Relaxed structures from a DFT study of Mo(CH3)Cp2Cl adsorbed on Mo(110)

They can include metastable forms and reference structures, such as a clean host or a free molecule. Learned potentials proposed many of the starting structures, and made any amorphous part.

A slab (C11ClH13Mo101), relaxed in rev-vdW-DF2 with the first 50 atoms held:
126
Lattice="13.6343 0 0 -4.5448 12.8545 0 0 0 25" pbc="T T F"
Mo 0 0 6
Mo 2.727 0 6
Mo 5.454 0 6
Mo 8.181 0 6
Mo 10.907 0 6
Mo -0.909 2.571 6
Mo 1.818 2.571 6
Mo 4.545 2.571 6
Mo 7.272 2.571 6
Mo 9.998 2.571 6
Mo -1.818 5.142 6
Mo 0.909 5.142 6
Mo 3.636 5.142 6
Mo 6.363 5.142 6
Mo 9.089 5.142 6
Mo -2.727 7.713 6
Mo 0 7.713 6
Mo 2.727 7.713 6
Mo 5.454 7.713 6
Mo 8.181 7.713 6
Mo -3.636 10.284 6
Mo -0.909 10.284 6
Mo 1.818 10.284 6
Mo 4.545 10.284 6
Mo 7.272 10.284 6
Mo 0.909 1.286 8.226
Mo 3.636 1.286 8.226
Mo 6.363 1.286 8.226
Mo 9.089 1.286 8.226
Mo 11.816 1.286 8.226
Mo 0 3.856 8.226
Mo 2.727 3.856 8.226
Mo 5.454 3.856 8.226
Mo 8.181 3.856 8.226
Mo 10.907 3.856 8.226
Mo -0.909 6.427 8.226
Mo 1.818 6.427 8.226
Mo 4.545 6.427 8.226
Mo 7.272 6.427 8.226
Mo 9.999 6.427 8.226
Mo -1.818 8.998 8.226
Mo 0.909 8.998 8.226
Mo 3.636 8.998 8.226
Mo 6.363 8.998 8.226
Mo 9.089 8.998 8.226
Mo -2.727 11.569 8.226
Mo 0 11.569 8.226
Mo 2.727 11.569 8.226
Mo 5.454 11.569 8.226
Mo 8.181 11.569 8.226
Mo 2.728 0.004 10.443
Mo 9.992 2.549 10.45
Mo 7.267 2.573 10.444
Mo 12.705 2.572 10.426
Mo 6.37 5.129 10.44
Mo 8.18 7.707 10.44
Mo 2.734 7.752 10.439
Mo -3.639 10.296 10.435
Mo 6.349 12.842 10.448
Mo 8.167 0.002 10.464
Mo 13.624 0.015 10.463
Mo 1.804 2.582 10.474
Mo 4.538 2.574 10.458
Mo -1.8 5.127 10.472
Mo 0.897 5.143 10.462
Mo 9.119 5.133 10.46
Mo 3.627 5.151 10.472
Mo -2.722 7.71 10.45
Mo 0.012 7.707 10.493
Mo 5.453 7.712 10.457
Mo -0.899 10.269 10.463
Mo 1.833 10.29 10.457
Mo 4.553 10.309 10.453
Mo 7.276 10.285 10.456
Mo 0.902 12.852 10.452
Mo 0.942 1.24 12.599
Mo 3.638 1.277 12.602
Mo 6.346 1.291 12.591
Mo 9.035 1.275 12.578
Mo 5.479 3.849 12.599
Mo 8.163 3.868 12.582
Mo 4.633 6.423 12.584
Mo 7.284 6.442 12.593
Mo 9.988 6.438 12.574
Mo -1.909 9.037 12.594
Mo 3.618 8.995 12.618
Mo 6.398 8.991 12.577
Mo 9.085 8.992 12.602
Mo 2.713 11.544 12.595
Mo 8.181 11.54 12.585
Mo -2.744 11.57 12.598
Mo -0.009 11.593 12.568
Mo 5.444 11.555 12.567
Mo 11.807 1.292 12.659
Mo 2.776 3.824 12.702
Mo 10.847 3.843 12.719
Mo -0.014 3.851 12.674
Mo -0.934 6.467 12.715
Mo 1.873 6.467 12.68
Mo 0.86 9.014 12.737
C 3.554 7.358 14.312
C -0.382 2.025 14.492
C -0.798 8.216 14.454
Mo 0.881 5.232 14.581
H 2.576 6.968 14.727
H 3.619 8.402 14.734
H -1.775 8.773 14.656
C 12.005 1.302 14.804
H 0.572 1.558 14.838
C 10.954 2.301 14.822
C -0.606 3.487 14.879
C 11.536 3.636 14.867
H 4.335 6.768 14.852
C -0.808 6.81 15.059
C 0.38 8.893 15.057
H 0.469 9.982 15.115
H 9.946 2.083 15.185
H 11.953 0.354 15.34
Cl 2.82 3.901 15.26
H -1.788 6.398 15.333
H 11.045 4.422 15.447
H -0.131 3.683 15.876
C 0.932 8.055 16.039
C 0.257 6.817 16.085
H 1.745 8.338 16.709
H 0.249 6.18 16.977

A slab (C11ClH13Mo101), relaxed in rev-vdW-DF2 with the first 50 atoms held:
126
Lattice="13.6343 0 0 -4.5448 12.8545 0 0 0 25" pbc="T T F"
Mo 0 0 6
Mo 2.727 0 6
Mo 5.454 0 6
Mo 8.181 0 6
Mo 10.907 0 6
Mo -0.909 2.571 6
Mo 1.818 2.571 6
Mo 4.545 2.571 6
Mo 7.272 2.571 6
Mo 9.998 2.571 6
Mo -1.818 5.142 6
Mo 0.909 5.142 6
Mo 3.636 5.142 6
Mo 6.363 5.142 6
Mo 9.089 5.142 6
Mo -2.727 7.713 6
Mo 0 7.713 6
Mo 2.727 7.713 6
Mo 5.454 7.713 6
Mo 8.181 7.713 6
Mo -3.636 10.284 6
Mo -0.909 10.284 6
Mo 1.818 10.284 6
Mo 4.545 10.284 6
Mo 7.272 10.284 6
Mo 0.909 1.286 8.226
Mo 3.636 1.286 8.226
Mo 6.363 1.286 8.226
Mo 9.089 1.286 8.226
Mo 11.816 1.286 8.226
Mo 0 3.856 8.226
Mo 2.727 3.856 8.226
Mo 5.454 3.856 8.226
Mo 8.181 3.856 8.226
Mo 10.907 3.856 8.226
Mo -0.909 6.427 8.226
Mo 1.818 6.427 8.226
Mo 4.545 6.427 8.226
Mo 7.272 6.427 8.226
Mo 9.999 6.427 8.226
Mo -1.818 8.998 8.226
Mo 0.909 8.998 8.226
Mo 3.636 8.998 8.226
Mo 6.363 8.998 8.226
Mo 9.089 8.998 8.226
Mo -2.727 11.569 8.226
Mo 0 11.569 8.226
Mo 2.727 11.569 8.226
Mo 5.454 11.569 8.226
Mo 8.181 11.569 8.226
Mo 7.286 2.587 10.429
Mo 9.988 2.572 10.447
Mo 12.724 2.551 10.432
Mo 0.937 5.144 10.44
Mo 3.647 5.159 10.425
Mo 10.896 7.708 10.448
Mo -0.934 10.271 10.431
Mo 9.962 10.263 10.405
Mo 2.743 0.03 10.472
Mo 5.436 0.025 10.465
Mo 8.177 0.007 10.46
Mo 1.84 2.558 10.506
Mo 4.548 2.583 10.459
Mo -1.806 5.143 10.455
Mo 6.357 5.143 10.458
Mo 9.087 5.149 10.452
Mo 0.01 7.709 10.452
Mo 2.724 7.719 10.461
Mo 5.452 7.723 10.464
Mo 8.158 7.698 10.453
Mo 1.805 10.297 10.469
Mo 4.545 10.293 10.454
Mo 7.265 10.288 10.468
Mo -4.524 12.835 10.482
Mo 6.375 12.852 10.473
Mo 6.314 1.307 12.601
Mo 9.066 1.289 12.585
Mo 11.791 1.353 12.578
Mo 5.443 3.873 12.568
Mo 8.17 3.854 12.586
Mo 10.844 3.878 12.578
Mo -0.957 6.45 12.6
Mo 1.81 6.406 12.594
Mo 4.546 6.434 12.576
Mo 7.272 6.436 12.593
Mo 9.975 6.419 12.586
Mo -1.773 8.938 12.571
Mo 0.926 8.989 12.611
Mo 3.628 9.007 12.599
Mo 6.359 9.012 12.604
Mo 9.069 9.032 12.595
Mo -2.788 11.435 12.583
Mo 2.767 11.54 12.63
Mo 5.452 11.573 12.612
Mo 0.904 1.363 12.66
Mo 2.751 3.809 12.664
Mo -0.075 3.918 12.661
Mo 0.015 11.49 12.668
Mo 8.106 11.654 12.729
Mo 3.682 1.261 12.884
C -2.931 9.908 14.381
C 1.338 12.197 14.401
C 5.323 0.739 14.581
C -0.018 2.516 14.649
H -2.134 9.125 14.62
H 9.714 9.406 14.641
C 1.468 4.347 14.673
H 2.42 12.019 14.687
Mo -2.659 12.539 14.672
C 2.293 3.136 14.781
C 0.045 3.977 14.796
C 1.355 1.955 14.864
C 0.353 11.231 14.916
H 5.946 1.486 15.105
H 12.752 1.981 15.059
H 1.811 5.308 15.082
C 3.979 0.552 15.245
Cl 8.569 12.096 15.219
H 0.686 10.276 15.33
H -2.811 10.512 15.332
H 3.182 3.174 15.414
H -0.657 4.54 15.412
C -0.739 11.985 15.561
H 1.385 1.411 15.855
H 3.725 1.3 16.002
H -1.063 11.681 16.572

A slab (C11ClH13Mo101), relaxed in rev-vdW-DF2 with the first 50 atoms held:
126
Lattice="13.6343 0 0 -4.5448 12.8545 0 0 0 25" pbc="T T F"
Mo 0 0 6
Mo 2.727 0 6
Mo 5.454 0 6
Mo 8.181 0 6
Mo 10.907 0 6
Mo -0.909 2.571 6
Mo 1.818 2.571 6
Mo 4.545 2.571 6
Mo 7.272 2.571 6
Mo 9.998 2.571 6
Mo -1.818 5.142 6
Mo 0.909 5.142 6
Mo 3.636 5.142 6
Mo 6.363 5.142 6
Mo 9.089 5.142 6
Mo -2.727 7.713 6
Mo 0 7.713 6
Mo 2.727 7.713 6
Mo 5.454 7.713 6
Mo 8.181 7.713 6
Mo -3.636 10.284 6
Mo -0.909 10.284 6
Mo 1.818 10.284 6
Mo 4.545 10.284 6
Mo 7.272 10.284 6
Mo 0.909 1.286 8.226
Mo 3.636 1.286 8.226
Mo 6.363 1.286 8.226
Mo 9.089 1.286 8.226
Mo 11.816 1.286 8.226
Mo 0 3.856 8.226
Mo 2.727 3.856 8.226
Mo 5.454 3.856 8.226
Mo 8.181 3.856 8.226
Mo 10.907 3.856 8.226
Mo -0.909 6.427 8.226
Mo 1.818 6.427 8.226
Mo 4.545 6.427 8.226
Mo 7.272 6.427 8.226
Mo 9.999 6.427 8.226
Mo -1.818 8.998 8.226
Mo 0.909 8.998 8.226
Mo 3.636 8.998 8.226
Mo 6.363 8.998 8.226
Mo 9.089 8.998 8.226
Mo -2.727 11.569 8.226
Mo 0 11.569 8.226
Mo 2.727 11.569 8.226
Mo 5.454 11.569 8.226
Mo 8.181 11.569 8.226
Mo 5.445 0.004 10.445
Mo 8.186 0.005 10.449
Mo 12.722 2.542 10.43
Mo 4.516 2.567 10.433
Mo 0.917 5.16 10.434
Mo 5.47 7.725 10.424
Mo 2.74 7.751 10.444
Mo 1.829 10.296 10.441
Mo 4.569 10.293 10.449
Mo 2.719 0.006 10.464
Mo 1.795 2.576 10.463
Mo 7.253 2.58 10.469
Mo 9.994 2.575 10.454
Mo -1.8 5.129 10.469
Mo 3.63 5.145 10.476
Mo 9.094 5.146 10.46
Mo 6.351 5.151 10.455
Mo -2.716 7.713 10.469
Mo 0.014 7.707 10.465
Mo 8.186 7.699 10.465
Mo -3.633 10.275 10.452
Mo -0.892 10.266 10.485
Mo 7.287 10.28 10.463
Mo -4.532 12.844 10.455
Mo 6.363 12.845 10.468
Mo 11.789 1.258 12.544
Mo 2.739 11.586 12.543
Mo 3.653 1.288 12.584
Mo 6.382 1.26 12.579
Mo 9.087 1.266 12.606
Mo -0.003 3.782 12.647
Mo 8.207 3.818 12.587
Mo 10.878 3.821 12.576
Mo 7.264 6.391 12.609
Mo 9.967 6.425 12.598
Mo 1.814 6.467 12.622
Mo -1.843 8.998 12.593
Mo 3.701 8.972 12.57
Mo 6.38 9.005 12.587
Mo 9.084 8.981 12.602
Mo -2.751 11.566 12.598
Mo -0.059 11.616 12.593
Mo 5.473 11.564 12.59
Mo 8.207 11.556 12.604
Mo 0.943 1.313 12.654
Mo 5.465 3.793 12.737
Mo 2.788 3.904 12.681
Mo -0.983 6.313 12.659
Mo 4.564 6.425 12.674
Mo 0.968 9.108 12.829
Mo 0.935 5.205 14.558
H 0.915 1.798 14.731
C 0.358 2.792 14.677
C 4 3.579 14.716
C 5.495 5.402 14.726
C 1.069 7.709 14.733
C -0.142 8.61 14.734
C 2.201 8.68 14.734
C 4.144 5.967 14.808
C 5.424 3.939 14.868
C 3.16 4.825 14.862
H 3.255 8.411 14.886
C 0.293 9.982 14.885
C 1.713 10.013 14.905
H -1.139 8.264 15.028
Cl -1.466 5.734 15.146
H 6.37 5.943 15.111
H -0.367 10.83 15.099
H 2.334 10.89 15.114
H -0.619 2.617 15.155
H 3.655 2.637 15.157
H 0.987 3.309 15.473
H 6.113 3.382 15.504
H 3.99 6.816 15.479
H 1.061 6.93 15.598
H 2.554 4.802 15.844

A slab (C11ClH13Mo101), relaxed in rev-vdW-DF2 with the first 50 atoms held:
126
Lattice="13.6343 0 0 -4.5448 12.8545 0 0 0 25" pbc="T T F"
Mo 0 0 6
Mo 2.727 0 6
Mo 5.454 0 6
Mo 8.181 0 6
Mo 10.907 0 6
Mo -0.909 2.571 6
Mo 1.818 2.571 6
Mo 4.545 2.571 6
Mo 7.272 2.571 6
Mo 9.998 2.571 6
Mo -1.818 5.142 6
Mo 0.909 5.142 6
Mo 3.636 5.142 6
Mo 6.363 5.142 6
Mo 9.089 5.142 6
Mo -2.727 7.713 6
Mo 0 7.713 6
Mo 2.727 7.713 6
Mo 5.454 7.713 6
Mo 8.181 7.713 6
Mo -3.636 10.284 6
Mo -0.909 10.284 6
Mo 1.818 10.284 6
Mo 4.545 10.284 6
Mo 7.272 10.284 6
Mo 0.909 1.286 8.226
Mo 3.636 1.286 8.226
Mo 6.363 1.286 8.226
Mo 9.089 1.286 8.226
Mo 11.816 1.286 8.226
Mo 0 3.856 8.226
Mo 2.727 3.856 8.226
Mo 5.454 3.856 8.226
Mo 8.181 3.856 8.226
Mo 10.907 3.856 8.226
Mo -0.909 6.427 8.226
Mo 1.818 6.427 8.226
Mo 4.545 6.427 8.226
Mo 7.272 6.427 8.226
Mo 9.999 6.427 8.226
Mo -1.818 8.998 8.226
Mo 0.909 8.998 8.226
Mo 3.636 8.998 8.226
Mo 6.363 8.998 8.226
Mo 9.089 8.998 8.226
Mo -2.727 11.569 8.226
Mo 0 11.569 8.226
Mo 2.727 11.569 8.226
Mo 5.454 11.569 8.226
Mo 8.181 11.569 8.226
Mo 4.523 2.572 10.448
Mo 0.904 5.116 10.445
Mo 9.101 5.143 10.442
Mo 11.812 5.139 10.435
Mo 6.375 5.15 10.431
Mo 0 7.711 10.442
Mo 5.46 7.731 10.447
Mo 8.19 7.73 10.413
Mo -3.638 10.289 10.449
Mo 2.723 0.004 10.458
Mo 10.906 0.004 10.463
Mo 1.807 2.573 10.459
Mo 7.268 2.576 10.469
Mo 9.986 2.581 10.459
Mo 12.726 2.561 10.463
Mo 3.639 5.136 10.491
Mo 2.759 7.701 10.479
Mo 10.901 7.712 10.452
Mo -0.905 10.288 10.452
Mo 1.837 10.273 10.46
Mo 4.541 10.282 10.454
Mo 7.266 10.291 10.468
Mo 0.917 12.849 10.453
Mo 3.641 12.847 10.451
Mo 9.091 12.844 10.451
Mo 3.675 1.248 12.563
Mo 6.379 1.22 12.575
Mo 0.967 1.309 12.638
Mo 9.078 1.267 12.592
Mo 11.795 1.269 12.568
Mo -0.051 3.866 12.618
Mo 10.882 3.86 12.581
Mo 1.745 6.417 12.645
Mo 7.299 6.426 12.556
Mo 10.035 6.427 12.579
Mo -0.96 6.479 12.605
Mo 0.826 9.004 12.598
Mo 6.353 9.018 12.563
Mo 9.085 9.012 12.57
Mo -1.884 9.058 12.584
Mo -0.003 11.544 12.603
Mo 2.736 11.542 12.592
Mo -2.727 11.592 12.616
Mo 5.447 11.572 12.597
Mo 8.194 11.592 12.594
Mo 2.709 3.847 12.749
Mo 5.49 3.766 12.686
Mo 8.19 3.886 12.698
Mo 4.623 6.322 12.747
Mo 3.645 8.967 12.721
C 0.657 7.329 14.439
C 1.115 2.958 14.457
H 1.163 1.824 14.638
C 7.479 5.416 14.627
C 6.277 6.303 14.65
H 0.564 8.462 14.587
C 6.979 4.024 14.707
Mo 2.838 6.245 14.743
H -0.382 6.926 14.664
C 5.074 5.441 14.837
C 5.537 4.037 14.885
C 2.319 3.694 15.019
H -1.056 3.206 15.074
C -0.045 3.615 15.097
H 7.572 3.22 15.159
H 8.362 5.713 15.2
H 6.329 7.252 15.19
Cl 3.597 8.543 15.238
H 3.202 3.1 15.268
H 5.049 3.275 15.491
H 1.114 7.11 15.463
H 4.457 5.733 15.759
C 0.388 4.566 16.012
C 1.809 4.655 16.008
H -0.272 5.133 16.67
H 2.365 4.901 16.924

A slab (C11ClH13Mo101), relaxed in rev-vdW-DF2 with the first 50 atoms held:
126
Lattice="13.6343 0 0 -4.5448 12.8545 0 0 0 25" pbc="T T F"
Mo 0 0 6
Mo 2.727 0 6
Mo 5.454 0 6
Mo 8.181 0 6
Mo 10.907 0 6
Mo -0.909 2.571 6
Mo 1.818 2.571 6
Mo 4.545 2.571 6
Mo 7.272 2.571 6
Mo 9.998 2.571 6
Mo -1.818 5.142 6
Mo 0.909 5.142 6
Mo 3.636 5.142 6
Mo 6.363 5.142 6
Mo 9.089 5.142 6
Mo -2.727 7.713 6
Mo 0 7.713 6
Mo 2.727 7.713 6
Mo 5.454 7.713 6
Mo 8.181 7.713 6
Mo -3.636 10.284 6
Mo -0.909 10.284 6
Mo 1.818 10.284 6
Mo 4.545 10.284 6
Mo 7.272 10.284 6
Mo 0.909 1.286 8.226
Mo 3.636 1.286 8.226
Mo 6.363 1.286 8.226
Mo 9.089 1.286 8.226
Mo 11.816 1.286 8.226
Mo 0 3.856 8.226
Mo 2.727 3.856 8.226
Mo 5.454 3.856 8.226
Mo 8.181 3.856 8.226
Mo 10.907 3.856 8.226
Mo -0.909 6.427 8.226
Mo 1.818 6.427 8.226
Mo 4.545 6.427 8.226
Mo 7.272 6.427 8.226
Mo 9.999 6.427 8.226
Mo -1.818 8.998 8.226
Mo 0.909 8.998 8.226
Mo 3.636 8.998 8.226
Mo 6.363 8.998 8.226
Mo 9.089 8.998 8.226
Mo -2.727 11.569 8.226
Mo 0 11.569 8.226
Mo 2.727 11.569 8.226
Mo 5.454 11.569 8.226
Mo 8.181 11.569 8.226
Mo 2.728 0.005 10.443
Mo 9.992 2.549 10.45
Mo 7.267 2.573 10.444
Mo 12.705 2.572 10.425
Mo 6.37 5.129 10.44
Mo -2.722 7.71 10.45
Mo 8.18 7.707 10.44
Mo 2.734 7.752 10.44
Mo -3.64 10.296 10.435
Mo 6.349 12.842 10.449
Mo 8.167 0.002 10.464
Mo 13.624 0.015 10.463
Mo 1.804 2.583 10.474
Mo 4.538 2.574 10.458
Mo -1.8 5.128 10.472
Mo 0.896 5.143 10.462
Mo 9.119 5.133 10.46
Mo 3.627 5.152 10.473
Mo 0.012 7.707 10.493
Mo 5.453 7.712 10.457
Mo -0.899 10.269 10.463
Mo 1.834 10.29 10.457
Mo 4.553 10.309 10.453
Mo 7.276 10.285 10.456
Mo 0.902 12.852 10.452
Mo 0.942 1.241 12.599
Mo 3.638 1.277 12.602
Mo 6.346 1.292 12.591
Mo 9.035 1.276 12.578
Mo 5.479 3.849 12.599
Mo 8.162 3.869 12.582
Mo 4.633 6.423 12.584
Mo 7.283 6.442 12.593
Mo 9.988 6.438 12.573
Mo -1.909 9.037 12.594
Mo 3.618 8.996 12.618
Mo 6.397 8.992 12.576
Mo 9.085 8.992 12.601
Mo 2.712 11.544 12.596
Mo 8.182 11.54 12.586
Mo -2.744 11.57 12.598
Mo -0.009 11.593 12.568
Mo 5.444 11.556 12.567
Mo 11.807 1.292 12.66
Mo 2.776 3.825 12.702
Mo 10.847 3.843 12.719
Mo -0.014 3.851 12.674
Mo -0.934 6.467 12.715
Mo 1.873 6.468 12.68
Mo 0.86 9.014 12.737
C 3.554 7.36 14.312
C -0.383 2.027 14.493
C -0.798 8.217 14.453
Mo 0.88 5.232 14.581
H 2.576 6.969 14.726
H 3.617 8.404 14.735
H -1.776 8.774 14.655
C 12.003 1.303 14.805
H 0.57 1.56 14.839
C 10.953 2.302 14.821
C -0.608 3.488 14.88
C 11.534 3.637 14.868
H 4.336 6.77 14.852
C -0.808 6.811 15.059
C 0.378 8.895 15.056
H 0.468 9.984 15.114
H 9.945 2.083 15.185
H 11.952 0.355 15.341
Cl 2.82 3.902 15.261
H -1.787 6.399 15.333
H 11.043 4.422 15.449
H -0.133 3.684 15.877
C 0.931 8.058 16.039
C 0.257 6.82 16.085
H 1.744 8.343 16.708
H 0.247 6.185 16.978

A slab (C11ClH13Mo101), relaxed in rev-vdW-DF2 with the first 50 atoms held:
126
Lattice="13.6343 0 0 -4.5448 12.8545 0 0 0 25" pbc="T T F"
Mo 0 0 6
Mo 2.727 0 6
Mo 5.454 0 6
Mo 8.181 0 6
Mo 10.907 0 6
Mo -0.909 2.571 6
Mo 1.818 2.571 6
Mo 4.545 2.571 6
Mo 7.272 2.571 6
Mo 9.998 2.571 6
Mo -1.818 5.142 6
Mo 0.909 5.142 6
Mo 3.636 5.142 6
Mo 6.363 5.142 6
Mo 9.089 5.142 6
Mo -2.727 7.713 6
Mo 0 7.713 6
Mo 2.727 7.713 6
Mo 5.454 7.713 6
Mo 8.181 7.713 6
Mo -3.636 10.284 6
Mo -0.909 10.284 6
Mo 1.818 10.284 6
Mo 4.545 10.284 6
Mo 7.272 10.284 6
Mo 0.909 1.286 8.226
Mo 3.636 1.286 8.226
Mo 6.363 1.286 8.226
Mo 9.089 1.286 8.226
Mo 11.816 1.286 8.226
Mo 0 3.856 8.226
Mo 2.727 3.856 8.226
Mo 5.454 3.856 8.226
Mo 8.181 3.856 8.226
Mo 10.907 3.856 8.226
Mo -0.909 6.427 8.226
Mo 1.818 6.427 8.226
Mo 4.545 6.427 8.226
Mo 7.272 6.427 8.226
Mo 9.999 6.427 8.226
Mo -1.818 8.998 8.226
Mo 0.909 8.998 8.226
Mo 3.636 8.998 8.226
Mo 6.363 8.998 8.226
Mo 9.089 8.998 8.226
Mo -2.727 11.569 8.226
Mo 0 11.569 8.226
Mo 2.727 11.569 8.226
Mo 5.454 11.569 8.226
Mo 8.181 11.569 8.226
Mo 0.003 0.018 10.434
Mo -0.903 2.579 10.445
Mo 4.559 2.575 10.449
Mo 10.014 2.601 10.42
Mo 6.378 5.153 10.445
Mo 5.454 7.706 10.449
Mo 1.804 10.267 10.433
Mo -1.821 12.834 10.428
Mo 10.899 0.011 10.461
Mo 1.829 2.567 10.464
Mo 7.277 2.583 10.474
Mo 0.918 5.13 10.468
Mo 3.643 5.136 10.465
Mo -1.81 5.151 10.475
Mo 9.086 5.151 10.458
Mo -0.005 7.704 10.474
Mo 2.731 7.702 10.452
Mo 8.173 7.719 10.467
Mo 10.9 7.716 10.464
Mo -0.916 10.278 10.451
Mo 4.528 10.286 10.467
Mo 7.248 10.279 10.454
Mo 9.983 10.284 10.465
Mo 0.922 12.833 10.463
Mo 3.624 12.848 10.464
Mo 3.606 8.951 12.537
Mo 3.603 1.239 12.624
Mo 0.927 1.3 12.568
Mo 9.112 1.332 12.589
Mo 11.849 1.284 12.588
Mo 0.019 3.848 12.597
Mo 5.415 3.819 12.646
Mo 8.192 3.894 12.632
Mo 10.942 3.854 12.563
Mo -0.902 6.436 12.606
Mo 1.84 6.387 12.603
Mo 4.576 6.431 12.588
Mo 7.266 6.429 12.589
Mo 9.981 6.466 12.593
Mo -1.835 9.002 12.603
Mo 0.887 8.979 12.563
Mo 9.083 8.983 12.637
Mo -0.006 11.536 12.578
Mo -2.736 11.555 12.57
Mo 8.219 11.612 12.649
Mo 2.754 3.888 12.665
Mo 6.391 9.067 12.663
Mo 6.323 1.284 12.761
Mo 2.71 11.531 12.756
Mo 5.421 11.564 12.759
H 2.256 10.345 14.494
Mo 8.234 0.179 14.599
C 4.759 0.671 14.699
C 5.792 2.79 14.685
C 4.305 3.001 14.652
C 7.566 10.095 14.65
C 6.07 10.297 14.678
C 7.138 12.417 14.656
C 3.685 1.661 14.777
Cl 9.093 2.709 14.819
C 8.19 11.416 14.814
C 6.079 1.335 14.904
C 5.804 11.772 14.87
H 11.838 0.596 15.012
H 0.057 12.5 15.061
H 6.436 3.514 15.19
H 3.876 3.825 15.236
H 8.016 9.242 15.176
H 5.437 9.592 15.226
C 2.725 11.146 15.155
H 2.787 1.498 15.376
H 9.104 11.575 15.386
H 3.466 10.579 15.743
H 6.661 1.067 15.839
H 1.893 11.438 15.821
H 5.263 12.084 15.815
